Relaxed point defects in Cu2HgSnTe4 (I-42m)

Each is one defect in a periodic cell, named by the atoms that it adds and removes. Nearby atoms may have rearranged, and its site needn't be the most stable one. Unless it was free, the lattice is the bulk crystal's, which may come from another functional.

One interstitial Cd atom (CdCu12Hg6Sn6Te24, charge +2), loosely relaxed in r2SCAN:
49
Lattice="3.1295 -9.3886 -6.182 3.1295 9.3886 -6.182 9.3886 -3.1295 6.182" pbc="T T T"
Cu 6.289 -3.157 -9.256
Cu 9.447 -0.05 -9.235
Te 4.626 4.581 -8.083
Te 4.742 -1.561 -7.952
Te 7.829 1.508 -7.953
Te 7.825 -4.736 -7.942
Te 10.959 -1.59 -7.734
Sn 6.055 6.107 -6.289
Sn 6.212 -6.203 -6.172
Hg 3.142 -3.059 -6.158
Sn 6.251 -0.004 -6.174
Hg 9.207 -3.207 -6.04
Te 7.774 4.727 -4.474
Te 4.688 7.797 -4.469
Te 7.835 -7.698 -4.379
Te 4.711 -4.671 -4.385
Te 10.981 -4.699 -4.406
Te 14.06 -1.565 -4.403
Te 7.756 -1.513 -4.351
Te 4.729 1.558 -4.426
Te 10.957 1.554 -4.448
Cu 3.183 -6.319 -3.134
Cu 12.545 -3.17 -3.067
Cu 3.191 -0.032 -3.071
Cu 9.45 -0.043 -3.103
Cu 6.277 3.122 -3.089
Cu 9.468 -6.234 -3.01
Cu 6.254 -3.124 -3
Te 7.966 1.657 -1.864
Te 7.862 -4.669 -1.75
Te 10.953 -1.618 -1.763
Te 1.643 1.578 -1.775
Te 10.963 4.686 -1.796
Te 10.994 -7.82 -1.732
Te 4.667 -1.601 -1.634
Hg 12.471 -12.413 -0.067
Hg 6.28 -6.266 -0.057
Hg 6.461 0.297 -0.061
Sn 9.456 -9.324 0.04
Sn 9.412 -3.141 0.006
Hg 12.474 -0.024 0.008
Sn 9.409 3.2 0.009
Cd 4.808 -1.456 1.571
Te 10.962 1.625 1.734
Te 10.946 -4.66 1.791
Te 7.939 -1.5 1.786
Cu 9.385 -6.277 3.051
Cu 6.281 -3.089 3.114
Cu 9.493 0.06 3.168

One interstitial Cd atom (CdCu12Hg6Sn6Te24), relaxed in r2SCAN:
49
Lattice="3.1295 -9.3886 -6.182 3.1295 9.3886 -6.182 9.3886 -3.1295 6.182" pbc="T T T"
Cu 6.28 3.055 -9.251
Cu 6.351 -3.177 -9.245
Cu 9.373 -0.078 -9.188
Te 4.825 -1.522 -8.016
Te 7.848 -4.728 -7.885
Te 10.931 -1.614 -7.87
Te 7.827 1.52 -7.886
Te 4.727 4.643 -7.93
Sn 6.23 -6.251 -6.197
Hg 3.335 -3.014 -6.212
Sn 6.224 6.246 -6.177
Sn 12.435 -0.061 -6.097
Sn 6.24 0.022 -6.127
Hg 9.316 3.171 -6.101
Hg 9.299 -3.154 -6.049
Te 7.724 -7.864 -4.415
Te 4.704 -4.748 -4.412
Te 14.04 -1.596 -4.385
Te 4.742 1.621 -4.393
Te 10.96 1.557 -4.374
Te 7.762 4.754 -4.357
Te 4.696 7.812 -4.437
Te 10.857 -4.699 -4.258
Te 7.783 -1.496 -4.339
Cu 3.145 0.037 -3.151
Cu 6.288 -3.192 -3.083
Cu 9.353 -6.404 -2.99
Cu 12.513 -3.156 -3.003
Cu 9.401 0.011 -2.997
Cu 6.32 3.102 -2.97
Te 11.338 4.982 -2.292
Te 4.607 -1.653 -1.855
Te 7.798 -4.736 -1.709
Te 10.935 -1.593 -1.716
Te 1.603 1.558 -1.748
Te 10.956 -7.889 -1.566
Te 7.98 1.696 -1.625
Hg 6.11 -0.041 -0.197
Sn 9.76 3.7 -0.171
Sn 9.38 -3.153 0.009
Hg 12.443 0.03 0.041
Hg 12.436 6.238 -0.031
Cd 7.918 1.686 1.447
Te 11.069 -4.691 1.653
Te 7.786 -1.497 1.688
Te 10.94 1.629 1.799
Cu 9.594 -6.368 2.954
Cu 6.21 -3.053 3.07
Cu 9.396 -0.004 3.141

One interstitial Cd atom (CdCu12Hg6Sn6Te24, charge +1, atomic moments summing to 0.7 μB), relaxed in r2SCAN:
49
Lattice="3.1295 -9.3886 -6.182 3.1295 9.3886 -6.182 9.3886 -3.1295 6.182" pbc="T T T"
Cu 6.327 -3.148 -9.258
Cu 6.285 3.067 -9.251
Cu 9.383 -0.103 -9.196
Te 4.795 -1.532 -7.97
Te 7.853 -4.697 -7.907
Te 10.973 -1.615 -7.903
Te 7.833 1.51 -7.915
Te 4.727 4.662 -7.949
Sn 6.253 -6.215 -6.199
Hg 3.29 -3.022 -6.16
Hg 9.347 3.146 -6.159
Sn 6.212 6.228 -6.165
Hg 9.298 -3.088 -6.095
Sn 12.431 -0.058 -6.092
Sn 6.251 0.032 -6.133
Te 4.694 7.823 -4.451
Te 7.72 -7.85 -4.403
Te 4.713 -4.739 -4.401
Te 14.051 -1.581 -4.383
Te 4.762 1.621 -4.385
Te 10.958 1.575 -4.376
Te 7.79 4.72 -4.401
Te 10.927 -4.679 -4.342
Te 7.787 -1.49 -4.347
Cu 6.298 -3.183 -3.089
Cu 3.169 0.038 -3.141
Cu 9.391 -6.363 -3.024
Cu 12.525 -3.15 -3.001
Cu 9.395 0.024 -3.014
Cu 6.332 3.122 -2.971
Te 11.22 4.893 -2.095
Te 4.594 -1.683 -1.853
Te 1.631 1.599 -1.779
Te 7.84 -4.715 -1.744
Te 10.952 -1.565 -1.738
Te 10.955 -7.865 -1.556
Te 7.925 1.64 -1.608
Hg 6.032 -0.117 -0.136
Sn 9.667 3.528 -0.129
Hg 12.503 -12.445 -0.028
Sn 9.412 -3.134 -0.031
Hg 12.498 0.018 0.028
Cd 7.828 1.593 1.485
Te 11.017 -4.647 1.699
Te 7.825 -1.549 1.708
Te 10.947 1.639 1.77
Cu 9.543 -6.31 3.002
Cu 6.235 -3.099 3.04
Cu 9.392 0.023 3.141
